Relaxed structures: R-3m MgB9N(0001) on P42/mnm TiO2(101)

2 cells of MgB9N(0001) on 2 of TiO2(101), with [1-210] along [10-1]; the film is strained by −0.3% and −3.3% in the plane and +1.1% along its normal. The learned potential PET-MAD placed the film on the substrate, for up to three pairs of terminations. DFT then relaxed up to 6 Å on each side of the interface, with the rest of the substrate held and the rest of the film rigid, and the same atoms of each slab alone.

The strained slab of R-3m MgB9N(0001) alone (108 B, 12 Mg and 12 N atoms), relaxed in r2SCAN+rVV10:
132
Lattice="0 5.4581 0 -9.175 0 0 0 0 32" pbc="T T F"
B -0.507 1.915 6.439
Mg -7.148 0.309 6.648
Mg -3.349 2.773 6.557
B -3.568 0.048 6.669
B -4.928 0.891 6.667
B -4.972 4.717 6.66
B -0.669 3.38 6.889
B -8.339 2.454 6.957
B -2.411 0.093 7.854
B -0.892 0.98 7.916
B -5.529 1.915 7.881
B -7.067 2.768 7.945
B -5.562 3.669 7.856
B -0.906 4.655 7.901
N -2.942 2.809 8.612
N -7.522 0.062 8.656
B -2.245 1.526 8.934
B -4.393 2.801 8.941
B -2.245 4.092 8.931
B -8.962 0.064 8.956
B -6.83 1.343 8.994
B -6.849 4.229 8.964
B -3.067 0.08 9.559
B -5.198 1.357 9.583
B -0.619 1.515 9.598
B -7.657 2.796 9.63
B -0.614 4.089 9.604
B -5.21 4.238 9.565
N -4.513 0.067 9.915
N -9.105 2.8 9.957
B -0.431 0.073 10.623
B -1.941 0.952 10.617
B -6.511 1.922 10.642
B -5.006 2.801 10.612
B -6.514 3.676 10.635
B -1.938 4.654 10.617
B -8.523 0.071 11.9
B -7.032 0.941 11.901
B -2.453 1.93 11.899
B -3.935 2.8 11.9
B -2.445 3.671 11.901
B -7.041 4.659 11.899
Mg -4.482 0.07 12.012
Mg -9.069 2.799 12.012
Mg -1.418 0.072 13.242
Mg -6.005 2.801 13.242
B -6.55 0.075 13.357
B -8.033 0.939 13.353
B -3.447 1.925 13.352
B -1.963 2.804 13.357
B -3.446 3.668 13.353
B -8.034 4.654 13.352
B -5.481 0.071 14.643
B -3.97 0.951 14.633
B -8.558 1.916 14.634
B -0.893 2.8 14.643
B -8.558 3.68 14.633
B -3.97 4.645 14.634
N -1.395 0.072 15.317
N -5.983 2.801 15.317
B -2.841 0.067 15.671
B -0.702 1.355 15.669
B -5.294 1.518 15.666
B -7.428 2.796 15.671
B -5.289 4.084 15.669
B -0.706 4.247 15.666
B -6.113 0.074 16.311
B -8.248 1.352 16.315
B -3.664 1.515 16.314
B -1.526 2.803 16.311
B -3.661 4.081 16.315
B -8.252 4.244 16.314
N -7.559 0.069 16.664
N -2.971 2.798 16.664
B -3.474 0.072 17.34
B -4.986 0.954 17.347
B -0.394 1.918 17.349
B -8.062 2.801 17.34
B -0.398 3.683 17.347
B -4.982 4.647 17.349
B -2.406 0.071 18.629
B -0.916 0.941 18.63
B -5.511 1.93 18.628
B -6.994 2.8 18.629
B -5.503 3.671 18.63
B -0.924 4.659 18.628
Mg -7.54 0.07 18.741
Mg -2.953 2.799 18.741
Mg -4.476 0.072 19.97
Mg -9.063 2.801 19.97
B -0.434 0.075 20.086
B -1.917 0.939 20.082
B -6.505 1.925 20.081
B -5.021 2.804 20.086
B -6.504 3.668 20.082
B -1.918 4.654 20.081
B -8.53 0.071 21.365
B -7.021 0.948 21.355
B -2.434 1.92 21.355
B -3.942 2.8 21.365
B -2.433 3.678 21.355
B -7.022 4.649 21.355
N -4.441 0.068 22.054
N -9.028 2.797 22.054
B -5.888 0.068 22.407
B -3.75 1.354 22.407
B -8.339 1.512 22.408
B -1.3 2.797 22.407
B -8.337 4.083 22.407
B -3.751 4.241 22.408
B -9.152 0.068 23.028
B -2.124 1.358 23.026
B -6.711 1.509 23.026
B -4.565 2.797 23.028
B -6.712 4.087 23.026
B -2.124 4.238 23.026
N -1.43 0.068 23.315
N -6.017 2.797 23.315
B -6.53 0.069 24.101
B -8.022 0.938 24.112
B -3.431 1.929 24.111
B -1.943 2.798 24.101
B -3.435 3.667 24.112
B -8.018 4.658 24.111
B -5.368 0.08 25.284
B -3.982 0.877 25.294
B -8.576 2 25.279
B -0.78 2.808 25.284
B -8.569 3.606 25.294
B -3.989 4.729 25.279
Mg -1.422 0.06 25.39
Mg -6.01 2.789 25.39
